Relaxed point defects in InS (I4/mmm)

Each is one defect in a periodic cell, named by the atoms that it adds and removes. Nearby atoms may have rearranged, and its site needn't be the most stable one. Unless it was free, the lattice is the bulk crystal's, which may come from another functional.

One interstitial Na atom (In24NaS24, charge +1), loosely relaxed in r2SCAN:
49
Lattice="7.9621 -7.9621 0 0 0 -11.2717 9.9527 1.9905 -5.6359" pbc="T T T"
In 14.06 -2.306 -15.503
In 9.958 1.712 -15.506
S 15.963 -4.026 -15.141
S 9.96 -5.961 -12.962
S 13.95 -5.945 -12.985
S 5.958 -1.981 -12.99
S 9.998 -1.988 -12.978
In 7.961 -3.672 -12.674
In 11.886 -3.783 -12.575
In 3.97 0.325 -12.63
In 7.941 0.316 -12.547
In 7.993 -4.298 -9.938
In 11.953 -4.302 -9.853
In 4.067 -0.172 -9.908
In 11.81 -0.183 -9.885
In 15.946 -4.109 -9.836
In 7.969 -0.297 -9.821
S 9.939 -5.997 -9.504
S 13.924 -5.993 -9.519
S 13.855 -2.067 -9.482
S 2.009 -1.998 -9.511
S 5.936 -1.995 -9.531
S 9.967 -2.008 -9.514
S 9.96 1.964 -9.51
S 3.976 -3.969 -7.352
S 7.945 -3.983 -7.41
S 3.881 0.058 -7.378
S 7.936 -7.931 -7.338
S 11.941 -3.998 -7.334
S 15.913 -3.988 -7.312
S 7.943 0.014 -7.33
In 5.563 -1.82 -7.054
In 14.09 -5.862 -6.994
In 5.98 -5.716 -6.975
In 9.927 -5.693 -6.972
In 10.39 -1.866 -7.041
In 1.904 -1.693 -6.994
Na 7.962 -2.025 -5.559
In 13.972 -6.249 -4.247
In 9.77 -6.086 -4.214
In 5.477 -2.097 -4.191
In 10.433 -2.129 -4.176
S 7.949 -4.076 -3.87
S 3.967 0.025 -3.878
S 12.058 -4.044 -3.834
S 7.982 0.01 -3.802
S 2.086 -1.944 -1.729
In 7.924 -7.768 -1.359
In 4.074 -3.752 -1.324

One interstitial Na atom (In24NaS24, charge -1), loosely relaxed in r2SCAN:
49
Lattice="7.9621 -7.9621 0 0 0 -11.2717 9.9527 1.9905 -5.6359" pbc="T T T"
In 14.055 -2.215 -15.5
In 9.983 1.798 -15.515
S 15.939 -4.01 -15.202
S 13.934 -5.947 -13.024
S 9.979 -1.986 -13.033
S 13.909 -1.998 -12.971
S 9.943 -5.944 -12.896
S 5.94 -1.983 -12.825
In 7.931 -3.728 -12.675
In 11.835 -3.832 -12.641
In 3.936 0.271 -12.646
In 7.907 0.264 -12.628
In 8.02 -4.239 -9.915
In 11.999 -4.241 -9.9
In 16.034 -4.094 -9.878
In 7.999 -0.248 -9.875
In 11.925 -0.161 -9.918
In 4.085 -0.141 -9.905
S 13.947 -5.989 -9.654
S 9.988 -1.99 -9.72
S 2.02 -1.984 -9.575
S 9.964 -5.985 -9.528
S 5.954 -1.986 -9.511
S 13.885 -2.024 -9.519
S 7.954 -4.02 -7.387
S 11.972 -3.988 -7.377
S 15.893 -3.98 -7.357
S 3.864 0.06 -7.366
S 7.994 0.085 -7.386
S 7.946 -7.929 -7.343
In 10.307 -1.903 -7.199
In 14.042 -5.899 -7.098
In 5.952 -5.765 -7.028
In 9.936 -5.75 -6.979
In 5.512 -1.872 -7.005
In 1.867 -1.751 -7.05
Na 7.963 -1.984 -5.647
In 13.957 -6.179 -4.305
In 10.398 -2.1 -4.267
In 9.857 -6.037 -4.179
In 5.637 -2.061 -4.074
S 8.004 -7.946 -3.924
S 7.944 -4.053 -3.895
S 12.062 -4.026 -3.907
S 3.963 0.014 -3.898
S 7.979 0.048 -3.887
S 2.05 -1.938 -1.758
In 7.863 -7.847 -1.403
In 4.004 -3.817 -1.357

One interstitial Na atom (In24NaS24, atomic moments summing to 0.7 μB), relaxed in r2SCAN:
49
Lattice="7.9621 -7.9621 0 0 0 -11.2717 9.9527 1.9905 -5.6359" pbc="T T T"
In 14.068 -2.222 -15.521
In 9.972 1.787 -15.532
S 9.953 -5.954 -12.955
S 13.94 -5.946 -13.002
S 9.98 -1.995 -13.006
S 13.911 -2.003 -12.993
S 5.955 -1.989 -12.916
In 7.934 -3.731 -12.681
In 3.945 0.28 -12.655
In 11.831 -3.841 -12.625
In 7.91 0.269 -12.613
In 11.988 -4.253 -9.894
In 8.019 -4.241 -9.936
In 16.024 -4.086 -9.888
In 7.995 -0.246 -9.868
In 11.9 -0.16 -9.918
In 4.095 -0.13 -9.923
S 5.994 -5.992 -9.554
S 13.941 -5.977 -9.593
S 2.02 -1.97 -9.553
S 9.978 -1.981 -9.629
S 9.953 -5.988 -9.544
S 5.949 -1.977 -9.536
S 13.865 -2.026 -9.522
S 7.943 -7.932 -7.359
S 7.953 -4.002 -7.412
S 11.967 -3.998 -7.374
S 15.902 -3.987 -7.362
S 3.868 0.053 -7.391
S 7.991 0.074 -7.383
In 14.056 -5.904 -7.054
In 10.356 -1.906 -7.133
In 5.957 -5.758 -7.016
In 9.921 -5.738 -6.999
In 5.508 -1.883 -7.041
In 1.858 -1.746 -7.026
Na 7.963 -1.986 -5.643
In 13.974 -6.191 -4.275
In 9.841 -6.032 -4.222
In 10.412 -2.089 -4.23
In 5.579 -2.062 -4.14
S 7.992 -7.943 -3.918
S 7.943 -4.041 -3.896
S 12.061 -4.023 -3.885
S 3.966 0.029 -3.905
S 7.976 0.027 -3.865
S 2.065 -1.941 -1.755
In 7.872 -7.851 -1.391
In 4.035 -3.816 -1.36
